Relaxed surfaces of SbNi3 (Pmmn)

Miller indices refer to the conventional cell with roughly a = 5.3 Å, b = 4.3 Å, c = 4.5 Å. A slab's termination, or an adsorbate's site, needn't be the most stable one. Unless it was free, the lattice is the bulk crystal's, which may come from another functional.

A (001) slab with H added as an adsorbate (HNi24Sb8), relaxed in RPBE with the first 16 atoms held:
33
Lattice="4.3215 5.3762 0 -4.3215 5.3762 0 0 0 21.8311" pbc="T T F"
Sb -3.241 4.032 5.812
Sb 1.08 4.032 5.812
Ni 1.08 1.344 6.077
Ni 1.08 6.72 6.077
Ni -1.08 2.677 6.611
Ni -1.08 5.388 6.611
Ni 3.241 5.388 6.611
Ni -1.08 8.053 6.611
Ni 1.08 2.717 8.153
Ni -3.241 5.348 8.153
Ni 1.08 5.348 8.153
Ni 1.08 8.093 8.153
Sb -1.08 1.344 8.854
Ni -1.08 4.032 8.851
Ni 3.241 4.032 8.851
Sb -1.08 6.72 8.854
Sb 1.077 4.032 10.471
Ni -3.246 6.712 10.496
Ni 1.075 6.729 10.496
Sb 1.078 9.408 10.469
Ni -1.085 2.667 11.179
Ni -1.085 5.397 11.179
Ni 3.233 5.402 11.174
Ni -1.089 8.038 11.174
Ni 1.086 2.708 12.72
Ni -3.243 5.372 12.747
Ni 1.086 5.356 12.72
Ni 1.079 8.069 12.747
Ni -1.044 4.032 13.266
Ni -1.067 9.408 13.297
Sb -1.09 1.356 13.506
Sb -1.09 6.708 13.506
H 0.632 9.408 13.7

A (001) slab with H added as an adsorbate (HNi24Sb8), relaxed in RPBE with the first 16 atoms held:
33
Lattice="4.3215 5.3762 0 -4.3215 5.3762 0 0 0 21.8311" pbc="T T F"
Sb -3.241 4.032 5.812
Sb 1.08 4.032 5.812
Ni 1.08 1.344 6.077
Ni 1.08 6.72 6.077
Ni -1.08 2.677 6.611
Ni -1.08 5.388 6.611
Ni 3.241 5.388 6.611
Ni -1.08 8.053 6.611
Ni 1.08 2.717 8.153
Ni -3.241 5.348 8.153
Ni 1.08 5.348 8.153
Ni 1.08 8.093 8.153
Sb -1.08 1.344 8.854
Ni -1.08 4.032 8.851
Ni 3.241 4.032 8.851
Sb -1.08 6.72 8.854
Sb -3.241 4.032 10.467
Sb 1.08 4.032 10.471
Ni -3.241 6.715 10.496
Ni 1.08 6.726 10.496
Ni -1.076 2.666 11.179
Ni -1.076 5.398 11.179
Ni 3.236 5.398 11.179
Ni -1.085 8.043 11.179
Ni 1.08 2.721 12.73
Ni 1.08 5.344 12.731
Ni -3.241 5.387 12.736
Ni 1.08 8.053 12.736
Ni -1.103 4.032 13.295
Ni -1.058 9.408 13.295
Sb -1.08 1.344 13.507
Sb -1.08 6.72 13.507
H -3.241 4.032 13.706

A (001) slab with S added as an adsorbate (Ni24SSb8), relaxed in RPBE with the first 16 atoms held:
33
Lattice="4.3215 5.3762 0 -4.3215 5.3762 0 0 0 21.8311" pbc="T T F"
Sb -3.241 4.032 5.812
Sb 1.08 4.032 5.812
Ni 1.08 1.344 6.077
Ni 1.08 6.72 6.077
Ni -1.08 2.677 6.611
Ni -1.08 5.388 6.611
Ni 3.241 5.388 6.611
Ni -1.08 8.053 6.611
Ni 1.08 2.717 8.153
Ni -3.241 5.348 8.153
Ni 1.08 5.348 8.153
Ni 1.08 8.093 8.153
Sb -1.08 1.344 8.854
Ni -1.08 4.032 8.851
Ni 3.241 4.032 8.851
Sb -1.08 6.72 8.854
Sb -3.241 4.032 10.452
Sb 1.08 4.032 10.482
Ni -3.241 6.714 10.49
Ni 1.08 6.726 10.49
Ni -1.068 2.668 11.188
Ni -1.068 5.396 11.188
Ni 3.229 5.396 11.188
Ni -1.093 8.044 11.188
Ni 1.08 2.739 12.739
Ni 1.08 5.325 12.739
Ni -3.241 5.455 12.697
Ni 1.08 7.986 12.697
Ni -1.171 4.032 13.365
Ni -0.99 9.408 13.365
Sb -1.08 1.344 13.52
Sb -1.08 6.72 13.52
S -3.241 4.032 14.365
